Relaxed surfaces of Te4Cu3As (Cm)

Miller indices refer to the conventional cell with roughly a = 7.2 Å, b = 4.1 Å, c = 12.9 Å, beta = 81.8°. A slab's termination, or an adsorbate's site, needn't be the most stable one. Unless it was free, the lattice is the bulk crystal's, which may come from another functional.

A (20-1) slab (4 As, 12 Cu and 16 Te atoms), relaxed in r2SCAN+rVV10 with the first 13 atoms held:
32
Lattice="4.1996 0 0 -2.0998 13.831 0 0 0 27.6971" pbc="T T F"
As 0 9.182 11.453
Te 2.1 4.343 11.908
Te 2.1 1.501 12.345
Te 0 11.788 12.501
Te 2.1 8.271 12.944
Cu 0 1.261 13.802
Cu 2.1 5.905 13.895
Cu 0 13.798 14.469
As 2.1 10.74 14.836
Te 0 5.9 15.29
Te 0 3.059 15.728
Te 2.1 13.346 15.884
Te 0 9.829 16.326
As 2.103 6.04 7.888
Te -0.002 2.741 8.334
Te 2.09 13.76 8.868
Te 2.106 10.085 8.984
Cu 2.098 3.971 9.077
Te 0.003 6.784 9.379
Cu 0.006 11.178 9.799
Cu 0 4.397 10.438
Cu -0.008 13.621 10.386
Cu 2.101 12.083 10.915
Cu 0 7.44 17.322
Cu 2.1 2.884 17.353
Cu 0.001 1.438 17.903
Cu 0 4.031 18.188
As 0 12.312 18.287
Te 2.1 7.495 18.776
Te 2.1 1.001 19.297
Te 2.1 4.762 19.393
Te 2.1 11.231 19.608

A (001) slab (1 As, 3 Cu and 4 Te atoms), relaxed in r2SCAN+rVV10 with the first 4 atoms held:
8
Lattice="4.1996 0 0 -2.0998 3.724 0 0 0 24.276" pbc="T T F"
Te 2.1 1.466 10.482
Cu 0 2.688 11.31
Cu 2.1 2.753 12.764
Te 2.1 0.124 13.766
Te 2.1 2.411 7.718
Cu 0 1.131 7.775
As 0 1.789 15.737
Te 2.1 2.735 17.161
